Relaxed crystal structures

PbBiO2Cl (Cmcm), relaxed in HSE06+D3:
{"group": "Cmcm", "cell": {"a": 5.578, "b": 12.161, "c": 5.526}, "sites": [["Pb", "4c", 0, 0.3913, 0.25], ["Bi", "4c", 0, 0.0905, 0.25], ["Cl", "4c", 0, 0.7459, 0.25], ["O", "8e", 0.2368, 0, 0]]}

PbBi2O4Cl (P4/mmm), relaxed in HSE06+D3:
{"group": "P4/mmm", "cell": {"a": 3.872, "c": 8.816}, "sites": [["Pb", "1a", 0, 0, 0], ["Bi", "2h", 0.5, 0.5, 0.2857], ["O", "4i", 0, 0.5, 0.163], ["Cl", "1b", 0, 0, 0.5]]}

Pb2BiO4Cl (P4mm), relaxed in HSE06+D3:
{"group": "P4mm", "cell": {"a": 3.791, "c": 8.932}, "sites": [["Pb", "1a", 0, 0, 0], ["Bi", "1b", 0.5, 0.5, 0.2898], ["Pb", "1b", 0.5, 0.5, 0.7174], ["O", "2c", 0.5, 0, 0.1589], ["O", "2c", 0.5, 0, 0.8669], ["Cl", "1a", 0, 0, 0.4783]]}

Pb2GaO3Cl (R32), relaxed in HSE06+D3:
{"group": "R32", "cell": {"a": 5.386, "c": 17.602}, "sites": [["Pb", "6c", 0, 0, 0.2555], ["Ga", "3a", 0, 0, 0], ["O", "9d", 0.3267, 0, 0], ["Cl", "3b", 0, 0, 0.5]]}

Pb2AsO3Cl (R3), relaxed in HSE06+D3:
{"group": "R3", "cell": {"a": 5.241, "c": 17.564}, "sites": [["Pb", "3a", 0, 0, 0.2543], ["Pb", "3a", 0, 0, 0.7485], ["As", "3a", 0, 0, 0.0399], ["O", "9b", 0.3111, 0.0293, -0.0058], ["Cl", "3a", 0, 0, 0.4894]]}

PbBiO2Cl (I4mm), relaxed in HSE06+D3:
{"group": "I4mm", "cell": {"a": 3.887, "c": 12.278}, "sites": [["Bi", "2a", 0, 0, 0.09], ["Pb", "2a", 0, 0, 0.3904], ["O", "4b", 0, 0.5, 0.0004], ["Cl", "2a", 0, 0, 0.7341]]}

Pb2SbO3Cl (R3), relaxed in HSE06+D3:
{"group": "R3", "cell": {"a": 5.466, "c": 17.718}, "sites": [["Pb", "3a", 0, 0, 0.2609], ["Pb", "3a", 0, 0, 0.7429], ["Sb", "3a", 0, 0, 0.0493], ["O", "9b", 0.3215, 0.0268, -0.0048], ["Cl", "3a", 0, 0, 0.4856]]}
